Relaxed structures from a DFT study of these cases:
- an O vacancy with added NH near the interface of amorphous Al2O3 on amorphous InGaZnO4
- an O vacancy near the interface of amorphous Al2O3 on amorphous InGaZnO4

They can include metastable forms and reference structures, such as a clean host or a free molecule. Learned potentials proposed many of the starting structures, and made any amorphous part.

A periodic cell (Al52Ga20HIn20NO157Zn20, charge +1, net moment 1 μB), relaxed in r2SCAN:
271
Lattice="11 0 0 0 11 0 0 0 25.6374" pbc="T T T"
O 0.315 9.927 0.23
Ga 8.327 3.772 0.297
O 7.398 9.289 0.44
In 2.542 3.881 0.498
Zn 7.031 0.434 0.721
Zn 3.603 0.509 0.684
N 5.643 7.074 0.687
O 8.966 5.336 1.105
In 3.526 7.443 1.12
O 1.375 7.722 1.137
In 9.506 9.05 1.066
O 5.862 3.249 1.202
Ga 5.607 5.212 1.21
In 10.96 6.119 1.194
H 6.976 9.144 1.306
O 3.74 5.29 1.434
O 9.049 2.657 1.606
O 3.362 9.79 1.604
O 0.396 0.967 1.731
O 3.11 2.162 1.656
Zn 10.95 2.88 1.653
Zn 1.492 9.664 1.857
O 0.89 4.444 2.198
O 5.859 0.295 2.298
O 8.774 10.598 2.347
Ga 5.764 2.117 2.603
O 9.624 7.529 2.552
O 6.37 5.518 2.962
Zn 8.428 5.788 2.978
Ga 10.342 0.29 3.067
O 4.279 7.65 3.134
Ga 2.812 1.998 3.449
Zn 8.831 2.873 3.521
O 0.365 9.712 3.474
In 4.241 9.827 3.52
O 1.041 6.694 3.695
O 7.148 2.069 3.831
O 4.565 2.651 3.922
Ga 1.313 4.845 3.987
Ga 10.725 7.955 3.99
O 2.87 0.319 4.135
Zn 4.953 4.667 4.076
In 7.379 10.932 4.15
O 9.333 4.54 4.271
Zn 2.854 7.085 4.323
O 6.076 9.347 4.312
O 1.583 2.97 4.36
In 6.019 7.283 4.359
O 10.051 1.434 4.465
O 3.166 5.157 4.615
Zn 1.569 10.165 5.043
O 7.922 6.873 5.05
O 2.941 8.817 5.148
O 8.764 10.052 5.47
Ga 5.653 2.384 5.557
O 6.149 4.179 5.59
Zn 0.085 2.942 5.673
O 10.651 8.114 5.784
O 6.487 0.82 5.925
O 0.81 4.894 5.903
In 8.279 4.96 6.003
O 5.014 6.805 6.159
In 2.74 4.039 6.434
In 9.749 0.536 6.509
O 4.076 2.309 6.613
In 8.665 8.231 6.631
O 0.805 10.736 6.731
Zn 0.271 6.52 6.767
O 9.652 2.629 6.994
In 3.834 8.273 6.984
Zn 2.687 0.907 7.139
O 1.436 2.512 7.193
O 4.099 10.373 7.34
Zn 5.628 5.373 7.408
O 9.401 6.285 7.413
O 1.722 7.668 7.626
In 6.313 10.809 7.7
O 7.411 4.438 7.832
O 7.002 8.796 7.794
Ga 0.783 9.282 7.906
O 3.967 4.498 8.055
O 8.398 0.405 8.153
In 8.057 2.552 8.528
O 6.042 1.874 8.631
Ga 4.37 2.701 8.577
O 10.076 9.022 8.597
In 0.225 3.045 8.831
O 3.292 1.156 9.135
Zn 8.528 5.512 9.057
O 4.166 8.313 9.088
O 5.897 6.106 9.28
Ga 3.84 10.204 9.261
O 1.91 9.748 9.359
O 10.914 1.087 9.491
Zn 2.219 7.594 9.608
O 9.426 3.801 9.653
In 6.288 8.137 9.668
O 5.673 10.39 9.823
O 1.69 3.887 10.014
In 9.315 10.941 10.023
Zn 1.602 0.507 10.12
Ga 9.964 7.898 10.131
O 8.292 7.072 10.231
O 4.531 3.404 10.395
Ga 4.67 5.274 10.351
O 0.458 6.908 10.373
Zn 6.074 1.28 10.555
O 8.028 1.529 10.585
O 3.176 6.395 10.778
Ga 2.873 2.993 11.206
O 9.747 9.368 11.292
In 1.2 5.32 11.602
O 2.158 1.388 11.691
In 9.169 2.854 11.741
O 3.391 9.37 11.796
O 5.423 5.926 12.019
Zn 7.515 6.289 11.979
Ga 4.221 7.508 11.966
O 5.898 8.48 11.959
O 5.199 1.225 12.239
O 10.949 3.674 12.259
O 8.114 4.549 12.396
Zn 5.011 10.326 12.383
O 2.834 4.222 12.545
O 10.101 1.053 12.728
Ga 0.919 1.268 13.026
Ga 9.803 8.949 13.099
O 8.312 7.756 13.217
Ga 2.296 9.133 13.299
Zn 4.351 4.889 13.433
O 0.554 8.286 13.395
O 3.258 7.379 13.5
O 0.602 5.616 13.642
Ga 5.931 2.043 13.675
O 7.789 2.191 13.742
Ga 6.702 8.448 13.764
O 1.528 10.757 13.889
O 5.875 3.845 14.023
Al 0.065 4 14.05
Al 7.751 4.07 14.056
O 6.264 10.203 14.054
O 0.974 2.506 14.336
Al 0.668 7 14.633
O 9.502 9.949 14.592
In 9.318 1.081 14.771
O 9.441 3.808 14.838
O 7.479 5.592 15.038
O 3.136 9.262 15.092
O 5.752 7.625 15.22
O 4.137 5.719 15.332
Al 3.658 7.534 15.314
O 5.33 1.463 15.367
O 10.229 7.257 15.601
Al 1.957 10.461 15.62
O 1.989 6.802 15.742
Al 6.2 10.946 15.657
O 3.084 3.419 15.815
Al 5.837 5.712 15.82
Al 8.668 6.508 16.032
Al 1.422 2.534 16.073
O 0.679 4.278 16.081
Al 2.464 5.069 16.069
Al 9.85 8.993 16.061
O 7.84 0.331 16.213
O 2.263 1.011 16.302
Al 4.614 2.783 16.393
O 8.206 8.258 16.358
O 0.493 9.684 16.362
O 10.546 1.883 16.48
Al 9.84 3.591 16.658
O 5.757 4.124 16.772
O 5.555 9.774 16.796
Al 6.53 8.236 16.924
O 8.091 2.834 17.235
O 8.953 5.169 17.192
O 3.979 7.689 17.286
O 6.661 6.408 17.369
Al 7.296 4.351 17.61
O 2.753 10.191 17.718
Al 7.919 1.176 17.762
O 2.543 5.228 17.843
Al 4.21 9.334 17.84
O 4.313 1.959 17.914
Al 2.658 1.075 18.132
O 1.56 2.593 18.059
Al 1.009 9.604 18.07
Al 2.751 6.894 18.317
O 10.343 3.534 18.494
O 10.203 9.113 18.543
O 6.505 0.57 18.646
Al 10.902 1.805 18.627
Al 1.185 4.32 18.631
O 1.397 7.973 18.568
O 6.759 8.525 18.712
O 0.879 0.216 18.839
O 9.335 0.836 18.758
O 0.155 5.766 18.909
Al 7.229 6.813 19.135
Al 9.484 5.066 19.193
O 7.485 4.763 19.326
O 8.966 6.852 19.323
Al 10.715 7.461 19.265
Al 5.133 1.554 19.454
O 4.575 9.382 19.637
Al 9.504 10.321 19.644
Al 6.406 10.006 19.77
O 3.358 0.932 19.885
O 3.491 6.757 19.926
O 1.938 4.251 20.338
O 0.467 1.932 20.448
O 5.982 6.425 20.355
O 5.973 2.854 20.456
O 8.014 10.191 20.501
Al 0.99 0.214 20.718
Al 4.867 7.799 20.716
Al 6.196 4.665 20.768
O 5.596 0.394 20.878
O 9.795 4.724 20.927
O 2.107 9.78 20.879
Al 3.787 10.529 20.933
O 0.113 7.506 21
Al 2.981 5.507 21.054
O 10.461 10.379 21.087
Al 1.332 3.014 21.462
O 6.21 8.809 21.478
O 4.422 4.68 21.737
Al 6.621 1.701 21.791
Al 0.084 5.792 21.778
Al 1.672 8.181 21.764
O 3.639 8.183 22.015
O 1.834 6.293 22.139
Al 7.609 9.65 22.125
O 8.286 2.372 22.228
O 7.226 4.879 22.281
Al 8.915 4.198 22.371
O 1.014 0.481 22.545
O 2.72 2.465 22.495
O 0.463 3.978 22.626
O 3.891 10.948 22.755
Al 4.158 3.382 22.919
Al 10.627 10.259 22.872
O 7.049 0.151 23.008
O 9.06 9.11 23.02
O 5.614 2.382 23.119
O 9.851 5.94 23.086
Al 2.489 0.865 23.307
O 0.759 8.851 23.275
Al 6.672 5.716 23.731
Al 9.36 7.476 23.729
Al 4.142 8.051 23.657
Al 5.39 10.95 23.73
Al 8.721 1.723 23.841
O 5.249 6.711 23.906
O 10.013 0.539 24.196
O 9.34 3.543 24.194
O 7.697 7.121 24.19
O 5.39 9.244 24.239
Al 0.12 3.963 24.318
O 4.085 3.539 24.681
O 2.83 8.083 24.778
O 2.181 0.558 24.974
Al 5.747 2.717 25.012
O 6.723 4.489 25.021
Al 6.433 8.04 25.002
Al 1.063 8.406 25.014
O 5.224 0.884 25.24
O 7.541 1.94 25.17
O 1.003 5.168 25.224
O 10.28 7.683 25.237
O 0.614 2.603 25.35
Al 0.472 0.763 25.501

A periodic cell (Al52Ga20HIn20NO157Zn20, charge +1, net moment 1 μB), relaxed in r2SCAN:
271
Lattice="11 0 0 0 11 0 0 0 25.6374" pbc="T T T"
O 7.615 9.525 0.159
O 0.295 9.934 0.248
Ga 8.319 3.763 0.309
In 2.584 3.95 0.5
Zn 6.972 0.272 0.689
Zn 3.573 0.546 0.689
N 5.784 7.254 0.759
In 9.419 9.104 1.04
Ga 5.703 5.304 1.089
O 8.984 5.34 1.093
In 3.597 7.517 1.072
O 1.414 7.73 1.139
O 5.875 3.256 1.187
In 10.963 6.159 1.175
O 3.839 5.372 1.351
O 9.091 2.677 1.616
Zn 10.993 2.91 1.643
O 3.347 9.834 1.625
O 0.416 0.989 1.746
O 3.097 2.208 1.655
H 6.091 7.597 1.665
Zn 1.472 9.65 1.853
O 0.929 4.485 2.197
O 5.839 0.304 2.36
O 8.782 10.62 2.449
O 9.625 7.564 2.54
Ga 5.798 2.138 2.581
O 6.402 5.567 2.916
Zn 8.442 5.819 2.943
Ga 10.354 0.326 3.075
O 4.303 7.708 3.132
Ga 2.837 2.043 3.449
Zn 8.85 2.908 3.51
O 0.383 9.749 3.497
In 4.264 9.893 3.517
O 1.022 6.734 3.717
O 7.158 2.121 3.838
O 4.591 2.708 3.896
Zn 4.962 4.718 3.966
Ga 1.328 4.89 3.983
Ga 10.709 8.007 3.981
In 7.363 10.941 4.12
O 2.914 0.39 4.197
O 9.347 4.581 4.269
Zn 2.84 7.147 4.259
O 1.637 3.026 4.393
In 6.012 7.328 4.381
O 10.106 1.496 4.479
O 6.02 9.403 4.487
O 3.192 5.22 4.587
Zn 1.581 10.221 5.025
O 7.919 6.926 5.053
O 2.924 8.854 5.136
Ga 5.702 2.454 5.502
O 8.756 10.081 5.465
O 6.143 4.266 5.556
Zn 0.124 2.988 5.68
O 10.648 8.158 5.789
O 6.567 0.92 5.938
O 0.839 4.934 5.912
In 8.271 5.012 5.972
O 5.027 6.842 6.181
In 9.753 0.58 6.447
In 2.787 4.091 6.401
O 4.125 2.37 6.601
In 8.661 8.267 6.606
Zn 0.267 6.554 6.74
O 0.813 10.793 6.725
In 3.829 8.313 6.942
O 9.717 2.661 7.038
Zn 2.715 0.965 7.08
O 1.488 2.58 7.226
O 4.117 10.418 7.303
Zn 5.637 5.386 7.368
O 9.396 6.32 7.416
O 1.72 7.706 7.613
In 6.318 10.835 7.645
O 7.419 4.438 7.8
O 7.035 8.844 7.809
Ga 0.791 9.32 7.864
O 8.411 0.438 8.098
O 3.976 4.536 8.088
In 8.055 2.557 8.488
Ga 4.381 2.72 8.562
O 10.096 9.072 8.613
O 6.046 1.892 8.654
In 0.203 3.072 8.818
Zn 8.498 5.534 9.034
O 3.297 1.187 9.115
O 4.167 8.344 9.055
Ga 3.845 10.246 9.205
O 5.94 6.132 9.254
O 1.923 9.791 9.333
O 10.917 1.146 9.566
Zn 2.244 7.668 9.577
In 6.287 8.17 9.645
O 9.383 3.806 9.683
O 5.665 10.396 9.798
In 9.341 10.902 9.911
Zn 1.619 0.548 10.105
O 1.597 3.911 10.124
Ga 9.981 7.914 10.122
O 8.314 7.09 10.229
Ga 4.681 5.288 10.274
O 4.502 3.428 10.399
O 0.495 6.958 10.371
Zn 6.072 1.242 10.543
O 8.027 1.444 10.564
O 3.195 6.419 10.736
Ga 2.869 3.015 11.229
O 9.773 9.396 11.282
In 1.342 5.45 11.595
O 2.22 1.379 11.705
In 9.033 2.841 11.69
O 3.38 9.345 11.823
Ga 4.245 7.513 11.949
O 5.903 8.491 11.95
O 5.433 5.922 11.974
Zn 7.511 6.303 11.953
O 5.194 1.221 12.231
O 10.877 3.424 12.376
O 8.159 4.584 12.414
Zn 4.988 10.326 12.387
O 2.821 4.245 12.583
O 10.198 1.177 12.766
Ga 1.041 1.224 13.08
Ga 9.8 8.916 13.062
O 8.302 7.76 13.197
Ga 2.288 9.075 13.316
Zn 4.388 4.91 13.414
O 0.547 8.219 13.358
O 0.423 5.537 13.502
O 3.263 7.306 13.466
Ga 5.93 2.029 13.668
O 7.795 2.17 13.67
Ga 6.697 8.45 13.761
O 1.527 10.691 13.93
O 5.896 3.836 13.998
Al 7.759 4.066 14.054
O 6.253 10.203 14.055
Al 0.072 3.93 14.156
O 1.065 2.478 14.359
O 9.531 9.974 14.526
Al 0.609 6.899 14.562
In 9.314 1.114 14.801
O 9.418 3.713 14.87
O 7.494 5.582 15.029
O 3.132 9.197 15.081
O 5.763 7.61 15.21
O 4.16 5.691 15.338
Al 3.648 7.48 15.3
O 5.349 1.464 15.37
O 10.2 7.22 15.549
O 1.963 6.716 15.625
Al 1.984 10.402 15.684
Al 6.195 10.935 15.665
O 3.105 3.397 15.845
Al 5.859 5.705 15.826
O 0.679 4.269 15.996
Al 9.86 8.978 15.977
Al 1.452 2.509 16.105
Al 2.482 5.04 16.069
Al 8.643 6.499 16.069
O 7.845 0.319 16.205
O 2.281 0.982 16.31
O 8.224 8.28 16.336
Al 4.63 2.766 16.422
O 0.471 9.653 16.377
O 10.564 1.87 16.483
Al 9.811 3.549 16.697
O 5.776 4.114 16.776
O 5.539 9.75 16.784
Al 6.554 8.244 16.923
O 8.95 5.135 17.189
O 8.091 2.794 17.254
O 6.708 6.415 17.346
O 3.949 7.644 17.27
Al 7.305 4.313 17.635
O 2.736 10.135 17.668
Al 7.919 1.134 17.782
O 2.511 5.218 17.835
Al 4.202 9.288 17.839
O 4.319 1.933 17.929
O 1.565 2.594 18.049
Al 2.655 1.044 18.148
Al 0.983 9.575 18.098
Al 2.75 6.867 18.351
O 10.343 3.514 18.501
O 6.5 0.528 18.64
Al 10.912 1.788 18.646
O 1.391 7.936 18.558
O 10.225 9.1 18.619
Al 1.183 4.306 18.678
O 6.772 8.513 18.702
O 0.909 0.216 18.825
O 9.349 0.81 18.755
O 0.142 5.743 18.919
Al 7.231 6.802 19.147
Al 9.48 5.049 19.233
O 7.493 4.745 19.335
O 8.966 6.835 19.326
Al 10.718 7.441 19.297
Al 5.136 1.514 19.474
O 4.565 9.341 19.622
Al 9.498 10.31 19.679
Al 6.399 9.97 19.795
O 3.353 0.883 19.883
O 3.485 6.731 19.948
O 5.971 6.397 20.337
O 0.482 1.933 20.44
O 1.925 4.243 20.359
O 6 2.813 20.453
O 8.006 10.196 20.517
Al 1.003 0.213 20.724
Al 4.865 7.771 20.736
Al 6.177 4.634 20.792
O 5.583 0.356 20.875
O 2.084 9.76 20.855
O 9.793 4.709 20.957
O 0.125 7.48 21.023
Al 3.777 10.475 20.953
Al 2.979 5.485 21.084
O 10.466 10.405 21.099
O 6.227 8.784 21.441
Al 1.329 3 21.493
O 4.417 4.609 21.676
Al 6.623 1.669 21.817
Al 0.086 5.781 21.829
Al 1.677 8.183 21.79
O 3.642 8.239 22.007
Al 7.608 9.629 22.142
O 1.852 6.292 22.171
O 8.283 2.36 22.251
O 7.206 4.873 22.3
Al 8.887 4.203 22.402
O 1.029 0.497 22.536
O 2.728 2.467 22.505
O 0.478 3.99 22.647
O 3.886 10.947 22.759
Al 4.171 3.38 22.932
Al 10.629 10.27 22.883
O 7.017 0.129 23
O 9.086 9.099 22.988
O 5.627 2.39 23.13
O 9.822 5.941 23.106
Al 2.496 0.87 23.319
O 0.78 8.879 23.281
Al 4.165 7.956 23.646
Al 6.609 5.768 23.72
O 5.07 6.498 23.733
Al 5.375 10.888 23.74
Al 9.323 7.48 23.751
Al 8.721 1.731 23.872
O 7.62 7.181 24.144
O 10.026 0.553 24.191
O 9.338 3.55 24.205
O 5.395 9.174 24.201
Al 0.12 3.96 24.339
O 4.087 3.497 24.695
O 2.842 8.097 24.766
O 2.17 0.552 24.978
Al 5.746 2.676 25.03
Al 1.063 8.42 25.021
O 6.718 4.584 25.074
Al 6.603 8.265 25.12
O 5.217 0.84 25.245
O 7.527 1.963 25.186
O 1.014 5.171 25.227
O 10.291 7.681 25.233
O 0.611 2.601 25.354
Al 0.464 0.766 25.512

A periodic cell (Al52Ga20HIn20NO157Zn20, charge +2), relaxed in r2SCAN:
271
Lattice="11 0 0 0 11 0 0 0 25.6374" pbc="T T T"
O 7.551 9.495 0.187
O 0.21 9.938 0.234
Ga 8.304 3.726 0.333
Zn 6.859 0.248 0.547
In 2.554 3.962 0.516
Zn 3.579 0.532 0.685
In 3.334 7.499 1.05
In 10.862 6.118 1.117
N 6.165 7.196 1.103
O 1.265 7.738 1.135
In 9.362 9.085 1.087
O 5.846 3.252 1.244
Ga 5.704 5.204 1.223
O 8.88 5.318 1.17
O 3.846 5.479 1.292
O 3.085 2.217 1.632
O 9.097 2.636 1.62
H 7.074 7.212 1.569
O 3.317 9.7 1.611
Zn 0.001 2.843 1.669
O 0.441 0.921 1.774
Zn 1.434 9.748 1.81
O 5.662 0.327 2.126
O 5.238 7.791 2.091
O 0.903 4.467 2.161
Ga 5.854 2.075 2.606
O 9.685 7.486 2.565
O 8.895 10.475 2.628
O 6.412 5.454 3.064
Zn 8.555 5.694 3.098
Ga 10.469 0.245 3.188
In 4.508 9.963 3.322
Ga 2.905 1.987 3.43
Zn 8.875 2.739 3.537
O 0.518 9.675 3.543
O 1.213 6.687 3.714
O 7.204 1.887 3.83
O 4.654 2.616 3.93
Ga 1.343 4.805 3.943
Ga 10.847 7.92 3.953
O 3.049 0.298 4.082
Zn 5.092 4.596 4.215
O 1.653 2.934 4.331
O 9.411 4.394 4.323
In 6.239 7.275 4.326
O 6.216 9.316 4.276
In 7.652 10.845 4.376
O 3.247 5.088 4.539
O 10.093 1.387 4.552
Zn 2.923 6.947 4.584
O 3.36 8.716 4.857
Zn 1.864 10.041 4.964
O 8.082 6.78 5.082
Ga 5.701 2.244 5.575
Zn 0.068 2.829 5.614
O 6.271 4.016 5.671
O 0.859 4.812 5.841
O 10.772 8.012 5.753
O 8.938 10.062 5.811
O 6.56 0.714 5.991
O 5.103 6.678 6.009
In 8.394 4.847 6.069
In 2.749 3.894 6.345
O 4.086 2.187 6.564
Zn 0.375 6.429 6.731
In 8.825 8.148 6.728
O 1.064 10.597 6.658
In 4.125 8.236 6.937
In 9.987 0.439 6.963
Zn 2.725 0.798 7.099
O 1.428 2.42 7.14
O 9.671 2.582 7.076
O 4.201 10.286 7.325
Zn 5.684 5.257 7.414
O 9.537 6.168 7.433
O 1.962 7.56 7.465
O 6.998 8.67 7.754
Ga 0.951 9.117 7.793
In 6.435 10.74 7.79
O 3.977 4.414 7.946
O 7.479 4.435 7.898
O 8.419 0.341 8.423
O 10.229 8.847 8.424
Ga 4.361 2.641 8.525
O 6.036 1.843 8.6
In 8.049 2.529 8.579
In 0.249 3.022 8.78
O 3.312 1.08 9.078
Zn 8.635 5.486 9.094
O 4.25 8.233 9.068
O 10.925 0.934 9.169
O 5.898 6.042 9.27
O 1.972 9.642 9.309
Ga 3.882 10.118 9.251
Zn 2.308 7.477 9.517
O 9.497 3.778 9.688
In 6.349 8.069 9.678
O 5.688 10.356 9.86
Zn 1.602 0.443 9.977
O 1.675 3.875 9.996
Ga 10.038 7.914 10.056
O 8.35 7.07 10.212
O 0.51 6.873 10.305
In 9.373 0.183 10.398
O 4.511 3.361 10.357
Ga 4.711 5.228 10.386
Zn 5.999 1.317 10.544
O 7.916 1.715 10.65
O 3.2 6.334 10.781
Ga 2.855 2.973 11.174
O 9.773 9.335 11.24
O 2.094 1.363 11.563
In 1.196 5.303 11.603
In 9.146 2.995 11.745
O 3.419 9.345 11.759
O 5.429 5.89 12.04
Zn 7.53 6.368 12.002
Ga 4.228 7.478 11.964
O 5.921 8.431 11.979
O 10.095 0.975 12.304
O 5.186 1.205 12.256
O 10.997 3.602 12.311
Zn 5.037 10.3 12.346
O 8.148 4.652 12.461
O 2.809 4.155 12.563
Ga 0.848 1.257 12.888
Ga 9.807 8.964 13.062
O 8.313 7.802 13.24
Ga 2.29 9.131 13.247
Zn 4.344 4.834 13.441
O 0.541 8.294 13.372
O 3.234 7.38 13.478
O 0.505 5.623 13.6
Ga 5.983 1.998 13.67
O 7.861 2.19 13.725
Ga 6.691 8.462 13.803
O 1.5 10.77 13.791
O 5.894 3.802 13.994
Al 0.02 3.997 14.104
Al 7.724 4.11 14.086
O 6.263 10.22 14.067
O 0.61 2.284 14.377
O 9.514 10.036 14.532
Al 0.622 7.002 14.603
In 9.351 1.144 14.838
O 9.379 3.842 14.893
O 7.425 5.634 15.05
O 3.073 9.272 15.063
O 5.705 7.649 15.236
O 4.105 5.718 15.308
Al 3.606 7.544 15.298
O 5.344 1.479 15.37
Al 1.889 10.485 15.54
O 10.188 7.298 15.576
O 3.033 3.394 15.743
O 1.947 6.788 15.7
Al 6.193 10.958 15.678
Al 5.79 5.766 15.843
O 0.67 4.263 15.944
Al 2.435 5.059 16.036
Al 8.634 6.542 16.029
Al 9.806 9.041 16.016
Al 1.347 2.518 16.07
O 7.838 0.355 16.235
O 2.198 1.008 16.278
O 8.16 8.304 16.321
O 0.441 9.731 16.334
Al 4.578 2.797 16.367
O 10.475 1.917 16.587
Al 9.741 3.614 16.711
O 5.703 4.16 16.766
O 5.516 9.793 16.804
Al 6.499 8.268 16.942
O 8.905 5.213 17.207
O 8.026 2.881 17.272
O 3.919 7.703 17.272
O 6.618 6.443 17.389
Al 7.226 4.406 17.64
O 2.717 10.219 17.733
Al 7.876 1.213 17.786
O 2.477 5.237 17.813
Al 4.161 9.346 17.84
O 4.259 1.987 17.892
O 1.519 2.628 18.033
Al 0.966 9.642 18.048
Al 2.607 1.091 18.119
Al 2.691 6.905 18.308
O 10.31 3.586 18.508
O 1.343 7.999 18.53
O 10.164 9.155 18.539
O 6.447 0.61 18.641
Al 10.852 1.836 18.627
Al 1.158 4.336 18.679
O 6.724 8.561 18.724
O 0.838 0.251 18.827
O 9.278 0.88 18.796
O 0.131 5.794 18.954
Al 9.445 5.111 19.22
Al 7.19 6.85 19.164
O 8.931 6.894 19.322
Al 10.68 7.504 19.265
Al 5.075 1.607 19.448
O 7.431 4.82 19.354
O 4.535 9.409 19.644
Al 9.453 10.347 19.648
Al 6.354 10.056 19.767
O 3.306 0.978 19.877
O 3.428 6.787 19.924
O 0.44 1.969 20.439
O 1.924 4.262 20.358
O 5.931 6.477 20.381
O 5.907 2.913 20.461
O 7.959 10.207 20.5
Al 0.952 0.245 20.711
Al 4.807 7.839 20.735
Al 6.135 4.72 20.814
O 5.546 0.446 20.873
O 2.074 9.804 20.881
Al 3.739 10.579 20.916
O 9.721 4.766 20.95
O 0.064 7.554 21.002
Al 2.923 5.553 21.079
O 10.419 10.421 21.08
Al 1.292 3.033 21.485
O 6.133 8.856 21.535
Al 6.563 1.76 21.798
O 4.367 4.747 21.78
Al 0.007 5.841 21.789
Al 1.621 8.213 21.777
O 3.591 8.158 22.056
Al 7.56 9.685 22.13
O 1.756 6.319 22.153
O 8.222 2.434 22.25
Al 8.844 4.273 22.415
O 7.138 4.947 22.354
O 0.974 0.519 22.54
O 2.677 2.497 22.537
O 0.401 3.998 22.632
O 3.837 10.962 22.736
Al 4.109 3.432 22.945
Al 10.568 10.297 22.861
O 6.988 0.19 23.006
O 9.017 9.128 22.987
O 5.579 2.464 23.125
O 9.757 5.982 23.087
Al 2.444 0.877 23.323
O 0.704 8.899 23.274
Al 9.267 7.517 23.741
Al 4.103 8.06 23.7
Al 5.329 10.946 23.699
Al 8.657 1.749 23.849
Al 6.571 5.793 23.809
O 9.966 0.576 24.177
O 9.298 3.575 24.233
O 5.153 6.746 24.153
Al 0.094 3.925 24.326
O 7.613 7.173 24.253
O 5.287 9.279 24.344
O 4.057 3.578 24.712
O 2.734 8.114 24.771
O 2.139 0.516 24.988
Al 5.707 2.731 25.026
Al 0.943 8.442 25.005
O 6.668 4.582 25.126
Al 6.489 8.23 25.128
O 5.145 0.92 25.174
O 7.478 1.987 25.188
O 0.979 5.155 25.214
O 10.215 7.68 25.236
O 0.582 2.578 25.361
Al 0.418 0.754 25.497
